Relaxed point defects in CdAlSbSe (R3m)

Each is one defect in a periodic cell, named by the atoms that it adds and removes. Nearby atoms may have rearranged, and its site needn't be the most stable one. Unless it was free, the lattice is the bulk crystal's, which may come from another functional.

Os in place of one Cd atom (Al12Cd11OsSb12Se12, atomic moments summing to 1.6 μB), loosely relaxed in r2SCAN:
48
Lattice="-8.6993 2.5113 -7.0821 -2.1748 -8.7895 -7.0821 -10.8742 1.2556 7.0821" pbc="T T T"
Os -10.896 -6.291 -13.946
Al -10.875 -3.802 -10.802
Sb -13.044 -5.031 -9.891
Sb -8.711 -5.027 -9.861
Cd -8.755 -5.056 -7.063
Cd -13.027 -5.037 -7.095
Cd -10.879 -1.28 -7.137
Cd -17.342 -5.049 -7.046
Se -10.795 1.305 -6.234
Se -6.538 -6.283 -6.094
Se -17.409 -2.517 -6.077
Se -13.056 -2.514 -6.091
Se -8.71 -2.521 -6.095
Se -15.163 -6.303 -5.996
Se -10.92 -6.305 -5.957
Al -6.529 -6.283 -3.668
Al -17.406 -2.517 -3.652
Al -13.051 -2.513 -3.662
Al -8.707 -2.513 -3.669
Al -4.354 -2.512 -3.689
Al -15.226 1.254 -3.664
Al -10.855 1.268 -3.744
Al -6.559 1.277 -3.723
Al -15.199 -6.291 -3.547
Al -10.898 -6.294 -3.493
Sb -6.526 -3.766 -2.805
Sb -2.189 -3.794 -2.839
Sb -15.226 -3.749 -2.774
Sb -17.385 -0.012 -2.778
Sb -13.022 0.016 -2.83
Sb -8.706 0.008 -2.81
Sb -4.385 0.004 -2.839
Sb -8.672 -7.549 -2.748
Sb -10.873 -3.738 -2.748
Cd -4.377 0.01 -0.057
Cd -15.219 -3.765 -0.002
Cd -6.535 -3.771 -0.023
Cd -10.871 -3.707 0.035
Cd -17.398 0.006 -0.006
Cd -13.007 0.026 -0.032
Cd -8.705 0.029 -0.015
Se -13.042 -5.152 0.889
Se -17.508 2.586 0.885
Se -6.534 -1.257 0.989
Se -15.201 -1.239 0.972
Se -10.867 -1.193 1.083
Al -10.873 -1.228 3.532
Sb -10.891 1.242 4.653

Os in place of one Cd atom (Al12Cd11OsSb12Se12, charge +2), relaxed in r2SCAN:
48
Lattice="-8.6993 2.5113 -7.0821 -2.1748 -8.7895 -7.0821 -10.8742 1.2556 7.0821" pbc="T T T"
Al -10.864 -3.847 -10.747
Sb -13.058 -5.01 -9.853
Sb -8.692 -5.017 -9.811
Cd -10.87 -1.355 -7.183
Cd -17.292 -4.982 -7.067
Cd -13.042 -5.018 -7.061
Cd -4.426 -5.01 -7.111
Cd -6.556 -1.337 -7.114
Cd -8.791 -5.074 -7.015
Os -8.746 2.492 -6.879
Se -10.729 1.344 -6.201
Se -6.55 -6.285 -6.075
Se -13.047 -2.487 -6.088
Se -8.724 -2.528 -6.073
Se -15.184 -6.299 -5.987
Se -17.407 -2.511 -6.043
Se -10.956 -6.322 -5.941
Al -13.031 -2.483 -3.666
Al -4.373 -2.52 -3.701
Al -15.193 1.262 -3.666
Al -10.818 1.292 -3.668
Al -6.596 1.311 -3.677
Al -6.529 -6.268 -3.65
Al -15.232 -6.243 -3.552
Al -17.402 -2.508 -3.622
Al -8.695 -2.518 -3.649
Al -10.853 -6.262 -3.499
Sb -2.196 -3.793 -2.875
Sb -4.391 0.002 -2.879
Sb -6.526 -3.766 -2.785
Sb -15.204 -3.723 -2.778
Sb -17.357 0.004 -2.779
Sb -13.006 0.029 -2.822
Sb -8.697 -0.011 -2.774
Sb -8.674 -7.553 -2.744
Sb -10.881 -3.73 -2.741
Cd -4.444 0.061 -0.105
Cd -6.529 -3.763 -0.012
Cd -10.802 -3.694 0.019
Cd -13.01 0.029 -0.03
Cd -8.701 0.011 0.018
Se -13.036 -5.265 0.898
Se -17.613 2.65 0.892
Se -6.509 -1.257 0.994
Se -15.206 -1.244 0.967
Se -10.879 -1.205 1.094
Al -10.854 -1.27 3.529
Sb -10.893 1.251 4.654

Os in place of one Cd atom (Al12Cd11OsSb12Se12, charge -2, atomic moments summing to 1.5 μB), loosely relaxed in r2SCAN:
48
Lattice="-8.6993 2.5113 -7.0821 -2.1748 -8.7895 -7.0821 -10.8742 1.2556 7.0821" pbc="T T T"
Os -10.76 -6.204 -13.905
Al -10.892 -3.763 -10.795
Sb -13.052 -5.03 -9.885
Sb -8.722 -5.035 -9.89
Cd -17.417 -5.09 -7.079
Cd -13.051 -5.028 -7.096
Cd -8.725 -5.036 -7.094
Cd -10.883 -1.157 -7.069
Se -10.65 1.381 -6.177
Se -6.537 -6.295 -6.102
Se -17.45 -2.536 -6.099
Se -13.07 -2.506 -6.092
Se -8.717 -2.513 -6.102
Se -15.2 -6.29 -6.041
Se -10.903 -6.295 -6.038
Al -10.859 1.263 -3.754
Al -6.539 -6.293 -3.68
Al -17.413 -2.517 -3.667
Al -13.078 -2.528 -3.661
Al -8.718 -2.517 -3.679
Al -4.333 -2.502 -3.654
Al -15.251 1.237 -3.66
Al -6.529 1.24 -3.714
Al -15.141 -6.343 -3.587
Al -10.97 -6.333 -3.581
Sb -8.71 -7.541 -2.793
Sb -15.244 -3.789 -2.781
Sb -10.886 -3.773 -2.791
Sb -6.529 -3.77 -2.809
Sb -2.164 -3.768 -2.784
Sb -17.427 -0.003 -2.779
Sb -13.036 0.005 -2.827
Sb -8.705 0.001 -2.802
Sb -4.347 0.009 -2.783
Cd -6.57 -3.793 -0.018
Cd -15.204 -3.749 0.016
Cd -10.95 -3.744 0.005
Cd -4.263 -0.061 0.014
Cd -17.372 0.021 0.018
Cd -13.017 0.017 -0.027
Cd -8.701 0 -0.012
Se -13.083 -5.111 0.939
Se -17.497 2.537 0.939
Se -6.528 -1.278 0.991
Se -15.19 -1.235 1.003
Se -10.87 -1.226 1.043
Al -10.887 -1.146 3.498
Sb -10.876 1.26 4.679

Os in place of one Cd atom (Al12Cd11OsSb12Se12, charge -1, atomic moments summing to 2.3 μB), loosely relaxed in r2SCAN:
48
Lattice="-8.6993 2.5113 -7.0821 -2.1748 -8.7895 -7.0821 -10.8742 1.2556 7.0821" pbc="T T T"
Os -10.883 -6.28 -13.995
Al -10.876 -3.78 -10.779
Sb -13.046 -5.029 -9.878
Sb -8.706 -5.026 -9.865
Cd -17.42 -5.056 -7.064
Cd -13.043 -5.024 -7.096
Cd -8.719 -5.034 -7.08
Cd -10.869 -1.211 -7.109
Se -6.526 -6.284 -6.09
Se -17.41 -2.517 -6.076
Se -13.048 -2.504 -6.084
Se -8.705 -2.511 -6.089
Se -10.771 1.315 -6.137
Se -15.206 -6.283 -6.049
Se -10.897 -6.29 -6.032
Al -6.531 -6.289 -3.663
Al -13.057 -2.518 -3.652
Al -8.712 -2.512 -3.663
Al -4.344 -2.508 -3.666
Al -15.236 1.255 -3.652
Al -10.871 1.256 -3.702
Al -6.535 1.261 -3.697
Al -15.168 -6.322 -3.605
Al -10.938 -6.314 -3.58
Al -17.4 -2.51 -3.646
Sb -8.7 -7.533 -2.773
Sb -15.226 -3.779 -2.785
Sb -10.875 -3.767 -2.774
Sb -6.526 -3.768 -2.801
Sb -2.169 -3.775 -2.812
Sb -17.41 0.006 -2.782
Sb -13.046 0.005 -2.804
Sb -8.701 0.006 -2.796
Sb -4.355 0.007 -2.808
Cd -15.181 -3.785 -0.001
Cd -10.914 -3.765 0.018
Cd -6.536 -3.772 -0.015
Cd -17.394 0.049 0.001
Cd -13.026 0.014 -0.016
Cd -8.699 0.009 -0.014
Cd -4.309 -0.02 -0.025
Se -13.05 -5.152 0.953
Se -6.52 -1.256 0.998
Se -15.215 -1.25 0.99
Se -10.87 -1.235 1.033
Se -17.514 2.578 0.954
Al -10.882 -1.182 3.478
Sb -10.882 1.254 4.57

Os in place of one Cd atom (Al12Cd11OsSb12Se12, charge +1, atomic moments summing to 0.8 μB), loosely relaxed in r2SCAN:
48
Lattice="-8.6993 2.5113 -7.0821 -2.1748 -8.7895 -7.0821 -10.8742 1.2556 7.0821" pbc="T T T"
Os -10.809 -6.239 -13.92
Al -10.895 -3.809 -10.769
Sb -8.722 -5.035 -9.864
Sb -13.061 -5.008 -9.849
Cd -8.796 -5.077 -7.063
Cd -17.343 -5.043 -7.069
Cd -13.043 -5.005 -7.058
Cd -4.435 -4.964 -7.113
Cd -6.521 -1.353 -7.115
Cd -10.834 -1.263 -7.135
Se -10.663 1.384 -6.202
Se -6.561 -6.27 -6.084
Se -17.431 -2.529 -6.083
Se -13.032 -2.469 -6.092
Se -8.712 -2.544 -6.084
Se -15.184 -6.291 -5.984
Se -10.953 -6.324 -5.952
Al -6.535 -6.272 -3.659
Al -17.421 -2.525 -3.66
Al -13.042 -2.488 -3.669
Al -8.702 -2.523 -3.659
Al -4.353 -2.511 -3.677
Al -15.2 1.249 -3.67
Al -10.801 1.3 -3.691
Al -6.573 1.262 -3.691
Al -15.203 -6.264 -3.537
Al -10.879 -6.282 -3.502
Sb -8.678 -7.555 -2.757
Sb -6.523 -3.765 -2.793
Sb -2.181 -3.785 -2.834
Sb -15.223 -3.723 -2.789
Sb -10.883 -3.74 -2.757
Sb -17.363 -0.021 -2.792
Sb -12.991 0.033 -2.832
Sb -8.693 -0.017 -2.771
Sb -4.371 0.006 -2.835
Cd -4.343 0.042 -0.053
Cd -6.539 -3.773 -0.014
Cd -10.869 -3.715 0.013
Cd -12.983 0.04 -0.033
Cd -8.687 -0.002 0.021
Se -13.141 -5.151 0.89
Se -17.555 2.501 0.885
Se -6.484 -1.258 0.989
Se -15.178 -1.225 0.985
Se -10.868 -1.218 1.095
Al -10.853 -1.242 3.542
Sb -10.883 1.252 4.674

Os in place of one Cd atom (Al12Cd11OsSb12Se12, charge +2), loosely relaxed in HSE06:
48
Lattice="-8.6993 2.5113 -7.0821 -2.1748 -8.7895 -7.0821 -10.8742 1.2556 7.0821" pbc="T T T"
Al -10.868 -3.86 -10.737
Sb -13.061 -5.013 -9.845
Sb -8.692 -5.016 -9.8
Cd -10.864 -1.359 -7.183
Cd -17.291 -4.974 -7.073
Cd -13.042 -5.017 -7.057
Cd -4.436 -5.005 -7.118
Cd -6.558 -1.341 -7.12
Cd -8.785 -5.07 -7.012
Os -8.736 2.495 -6.885
Se -10.706 1.36 -6.211
Se -6.549 -6.285 -6.078
Se -13.043 -2.486 -6.092
Se -8.721 -2.526 -6.076
Se -15.191 -6.298 -5.994
Se -17.401 -2.507 -6.045
Se -10.952 -6.319 -5.945
Al -13.03 -2.484 -3.666
Al -4.373 -2.521 -3.698
Al -15.194 1.262 -3.665
Al -10.813 1.294 -3.664
Al -6.609 1.313 -3.66
Al -15.235 -6.251 -3.554
Al -6.531 -6.27 -3.648
Al -17.403 -2.509 -3.62
Al -8.699 -2.518 -3.646
Al -10.855 -6.264 -3.5
Sb -2.195 -3.803 -2.871
Sb -4.397 0.007 -2.876
Sb -6.525 -3.765 -2.785
Sb -15.203 -3.729 -2.781
Sb -17.36 0.007 -2.782
Sb -13 0.031 -2.821
Sb -8.702 -0.012 -2.763
Sb -8.674 -7.553 -2.743
Sb -10.882 -3.731 -2.741
Cd -4.445 0.068 -0.106
Cd -6.523 -3.76 -0.014
Cd -10.791 -3.697 0.012
Cd -13.01 0.027 -0.03
Cd -8.699 0.011 0.023
Se -13.044 -5.277 0.894
Se -17.623 2.65 0.893
Se -6.506 -1.255 0.989
Se -15.21 -1.244 0.965
Se -10.88 -1.212 1.088
Al -10.861 -1.268 3.529
Sb -10.889 1.255 4.66

Os in place of one Cd atom (Al12Cd11OsSb12Se12, charge +1, atomic moments summing to 0.8 μB), loosely relaxed in HSE06:
48
Lattice="-8.6993 2.5113 -7.0821 -2.1748 -8.7895 -7.0821 -10.8742 1.2556 7.0821" pbc="T T T"
Os -10.801 -6.235 -13.939
Al -10.9 -3.812 -10.769
Sb -8.724 -5.035 -9.864
Sb -13.062 -5.009 -9.845
Cd -8.793 -5.075 -7.063
Cd -17.347 -5.04 -7.068
Cd -13.042 -5.005 -7.056
Cd -4.439 -4.969 -7.118
Cd -6.525 -1.356 -7.119
Cd -10.828 -1.259 -7.132
Se -10.643 1.396 -6.208
Se -6.561 -6.269 -6.086
Se -17.427 -2.527 -6.089
Se -13.027 -2.469 -6.099
Se -8.712 -2.545 -6.087
Se -15.189 -6.289 -5.987
Se -10.949 -6.321 -5.956
Al -6.539 -6.273 -3.655
Al -17.422 -2.523 -3.663
Al -13.041 -2.487 -3.67
Al -8.704 -2.526 -3.656
Al -4.355 -2.513 -3.68
Al -15.199 1.251 -3.671
Al -10.801 1.299 -3.692
Al -6.579 1.259 -3.69
Al -15.202 -6.272 -3.535
Al -10.883 -6.284 -3.502
Sb -8.68 -7.556 -2.751
Sb -6.521 -3.764 -2.787
Sb -2.183 -3.787 -2.825
Sb -15.223 -3.727 -2.791
Sb -10.886 -3.74 -2.75
Sb -17.364 -0.016 -2.791
Sb -12.99 0.035 -2.826
Sb -8.696 -0.018 -2.765
Sb -4.373 0.006 -2.828
Cd -4.336 0.046 -0.052
Cd -6.533 -3.77 -0.013
Cd -10.869 -3.719 0.015
Cd -12.982 0.039 -0.032
Cd -8.686 0 0.024
Se -13.148 -5.156 0.885
Se -17.563 2.496 0.882
Se -6.481 -1.255 0.983
Se -15.184 -1.23 0.976
Se -10.868 -1.222 1.093
Al -10.859 -1.238 3.545
Sb -10.873 1.256 4.682

Os in place of one Cd atom (Al12Cd11OsSb12Se12, atomic moments summing to 1.6 μB), relaxed in HSE06:
48
Lattice="-8.6993 2.5113 -7.0821 -2.1748 -8.7895 -7.0821 -10.8742 1.2556 7.0821" pbc="T T T"
Os -10.887 -6.286 -13.949
Al -10.878 -3.802 -10.804
Sb -13.045 -5.03 -9.893
Sb -8.715 -5.03 -9.87
Cd -8.752 -5.051 -7.068
Cd -17.345 -5.043 -7.051
Cd -13.029 -5.039 -7.095
Cd -10.874 -1.274 -7.135
Se -10.798 1.304 -6.231
Se -6.539 -6.28 -6.092
Se -17.404 -2.515 -6.076
Se -13.051 -2.516 -6.092
Se -8.71 -2.52 -6.092
Se -15.171 -6.303 -5.997
Se -10.917 -6.303 -5.963
Al -6.531 -6.282 -3.662
Al -13.051 -2.514 -3.658
Al -8.708 -2.514 -3.661
Al -4.355 -2.513 -3.682
Al -15.227 1.255 -3.659
Al -10.857 1.269 -3.745
Al -6.559 1.273 -3.725
Al -17.408 -2.518 -3.647
Al -15.194 -6.298 -3.543
Al -10.906 -6.299 -3.495
Sb -8.677 -7.546 -2.753
Sb -15.226 -3.754 -2.781
Sb -6.525 -3.766 -2.803
Sb -2.188 -3.796 -2.836
Sb -10.874 -3.744 -2.754
Sb -17.388 -0.009 -2.783
Sb -13.023 0.015 -2.831
Sb -8.707 0.01 -2.814
Sb -4.384 0.006 -2.838
Cd -4.37 0.013 -0.055
Cd -15.221 -3.768 -0.008
Cd -6.528 -3.767 -0.019
Cd -10.867 -3.714 0.031
Cd -17.401 0.006 -0.01
Cd -13.011 0.022 -0.032
Cd -8.707 0.027 -0.015
Se -13.042 -5.133 0.89
Se -17.492 2.576 0.885
Se -6.532 -1.252 0.989
Se -15.209 -1.244 0.974
Se -10.87 -1.2 1.083
Al -10.877 -1.221 3.536
Sb -10.887 1.245 4.666

Os in place of one Cd atom (Al12Cd11OsSb12Se12, charge -1, atomic moments summing to 2.3 μB), relaxed in HSE06:
48
Lattice="-8.6993 2.5113 -7.0821 -2.1748 -8.7895 -7.0821 -10.8742 1.2556 7.0821" pbc="T T T"
Os -10.877 -6.278 -14.015
Al -10.878 -3.779 -10.783
Sb -13.046 -5.027 -9.883
Sb -8.707 -5.027 -9.875
Cd -17.427 -5.052 -7.066
Cd -13.045 -5.026 -7.095
Cd -8.713 -5.03 -7.085
Cd -10.863 -1.203 -7.103
Se -15.214 -6.282 -6.052
Se -6.527 -6.282 -6.086
Se -17.408 -2.515 -6.077
Se -13.045 -2.506 -6.084
Se -8.704 -2.511 -6.086
Se -10.777 1.312 -6.134
Se -10.891 -6.286 -6.04
Al -6.534 -6.288 -3.655
Al -8.713 -2.514 -3.655
Al -4.344 -2.508 -3.659
Al -10.87 1.258 -3.705
Al -6.536 1.259 -3.7
Al -15.164 -6.325 -3.603
Al -10.943 -6.316 -3.584
Al -17.401 -2.511 -3.643
Al -13.058 -2.52 -3.647
Al -15.237 1.254 -3.647
Sb -8.707 -7.532 -2.775
Sb -15.227 -3.782 -2.787
Sb -10.878 -3.772 -2.775
Sb -6.525 -3.767 -2.798
Sb -2.168 -3.776 -2.807
Sb -17.413 0.007 -2.785
Sb -13.043 0.004 -2.803
Sb -8.701 0.006 -2.8
Sb -4.354 0.009 -2.806
Cd -15.179 -3.79 -0.001
Cd -10.915 -3.774 0.016
Cd -6.531 -3.769 -0.011
Cd -13.03 0.012 -0.013
Cd -8.702 0.008 -0.013
Cd -4.299 -0.016 -0.02
Cd -17.397 0.053 0
Se -13.05 -5.138 0.954
Se -15.221 -1.253 0.992
Se -6.519 -1.253 0.998
Se -10.873 -1.243 1.03
Se -17.502 2.571 0.954
Al -10.884 -1.179 3.48
Sb -10.876 1.255 4.57

Os in place of one Cd atom (Al12Cd11OsSb12Se12, charge -2, atomic moments summing to 1.7 μB), relaxed in HSE06:
48
Lattice="-8.6993 2.5113 -7.0821 -2.1748 -8.7895 -7.0821 -10.8742 1.2556 7.0821" pbc="T T T"
Os -10.784 -6.219 -13.942
Al -10.89 -3.766 -10.795
Sb -13.051 -5.027 -9.888
Sb -8.721 -5.035 -9.894
Cd -17.425 -5.084 -7.075
Cd -13.054 -5.025 -7.093
Cd -8.722 -5.034 -7.096
Cd -10.872 -1.16 -7.071
Se -10.679 1.366 -6.161
Se -6.538 -6.29 -6.096
Se -17.441 -2.533 -6.093
Se -13.062 -2.502 -6.092
Se -8.715 -2.515 -6.096
Se -15.207 -6.287 -6.043
Se -10.899 -6.292 -6.046
Al -6.541 -6.293 -3.671
Al -17.412 -2.517 -3.659
Al -13.074 -2.525 -3.658
Al -8.72 -2.517 -3.671
Al -4.336 -2.505 -3.654
Al -15.247 1.24 -3.658
Al -6.532 1.242 -3.712
Al -10.86 1.265 -3.743
Al -15.143 -6.341 -3.585
Al -10.965 -6.331 -3.587
Sb -8.714 -7.541 -2.792
Sb -15.238 -3.789 -2.784
Sb -10.887 -3.776 -2.793
Sb -6.529 -3.77 -2.809
Sb -2.165 -3.767 -2.786
Sb -17.424 0.001 -2.783
Sb -13.037 0.007 -2.823
Sb -8.705 0.001 -2.806
Sb -4.347 0.007 -2.786
Cd -15.194 -3.766 0.015
Cd -10.943 -3.754 0.006
Cd -6.563 -3.789 -0.014
Cd -17.381 0.034 0.017
Cd -13.023 0.014 -0.019
Cd -8.702 -0.002 -0.011
Cd -4.263 -0.047 0.012
Se -13.067 -5.121 0.944
Se -17.498 2.552 0.945
Se -6.522 -1.271 0.99
Se -15.201 -1.242 1
Se -10.872 -1.234 1.04
Al -10.887 -1.15 3.498
Sb -10.868 1.263 4.655
